Relaxed structures: InAs/In0.25Al0.5625Ga0.1875As0.4375Sb0.5625 on InP(001)

Each layer is strained to the substrate's lattice, and an alloy is one quasirandom cell.

A superlattice of the two layers (Al14As33Ga4In30Sb15), relaxed in r2SCAN:
96
Lattice="8.3226 0 0 0 8.3226 0 0 0 37.4423" pbc="T T T"
In 0.002 4.199 0.727
In 4.178 4.128 0.819
In 0.034 8.291 0.768
In 4.141 0.019 0.913
As 2.063 4.142 2.349
As 2.044 0.008 2.428
As 6.276 4.17 2.357
As 6.288 8.311 2.374
In 6.272 2.083 3.931
In 2.079 6.214 3.945
In 2.056 2.1 3.973
In 6.251 6.237 3.953
As 4.175 2.083 5.497
As 8.313 2.084 5.549
As 0.005 6.234 5.527
As 4.163 6.236 5.515
In 4.163 0.004 7.081
In 4.165 4.154 7.086
In 8.32 4.166 7.106
In 0 8.314 7.1
As 2.085 0 8.665
As 2.084 4.161 8.662
As 6.239 4.162 8.666
As 6.238 8.322 8.669
In 2.075 2.083 10.235
In 6.244 2.086 10.237
In 2.074 6.24 10.235
In 6.244 6.237 10.237
As 4.158 2.101 11.799
As 8.321 2.089 11.817
As 4.159 6.224 11.796
As 8.319 6.239 11.819
In 4.168 8.321 13.327
In 8.306 0.004 13.386
In 0.003 4.162 13.405
In 4.148 4.165 13.396
As 6.208 0.01 14.938
As 2.104 8.318 14.901
As 2.08 4.173 14.993
As 6.23 4.16 14.968
In 2.109 2.04 16.499
In 6.194 2.075 16.535
In 2.097 6.29 16.529
In 6.213 6.257 16.513
As 0.006 1.969 18.029
As 8.309 6.354 18.061
As 4.13 2.082 18.173
As 4.162 6.266 18.156
Al 4.214 0.004 19.535
Al 8.252 0.016 19.495
In 0.049 4.148 19.46
Al 4.116 4.186 19.488
As 6.249 0.068 20.91
Sb 6.17 4.089 21.072
Sb 2.054 8.315 21.08
Sb 2.15 4.206 21.247
Al 6.237 1.917 22.506
In 6.287 6.378 22.59
Al 2.093 2.038 22.717
Ga 1.987 6.323 22.789
Sb 4.239 1.953 24.208
Sb 8.255 1.985 24.189
As 0.001 6.362 24.225
Sb 4.119 6.332 24.29
In 8.236 4.266 25.777
Ga 8.246 8.237 25.796
Al 4.292 0.002 25.934
In 4.268 4.123 25.919
Sb 2.064 8.315 27.321
As 6.294 8.284 27.342
Sb 2.04 4.183 27.542
As 6.302 4.187 27.539
Al 6.327 2.031 28.752
Al 6.253 6.285 28.847
Al 1.949 2.006 28.966
Ga 2.089 6.332 29.013
As 8.241 1.931 30.283
Sb 4.191 2.046 30.349
As 4.223 6.306 30.327
As 8.277 6.369 30.276
In 8.311 4.154 31.677
Al 4.165 4.301 31.748
Al 8.218 8.308 31.786
Al 4.267 8.212 31.89
As 6.277 0.01 33.293
Sb 2.047 8.276 33.344
Sb 6.173 4.11 33.381
Sb 2.136 4.217 33.41
Al 6.228 1.927 34.81
Al 2.116 2.063 34.901
Ga 1.973 6.268 35.032
In 6.34 6.333 34.996
Sb 8.306 2.061 36.407
Sb 4.201 2.024 36.467
As 0.085 6.263 36.572
Sb 4.074 6.279 36.565
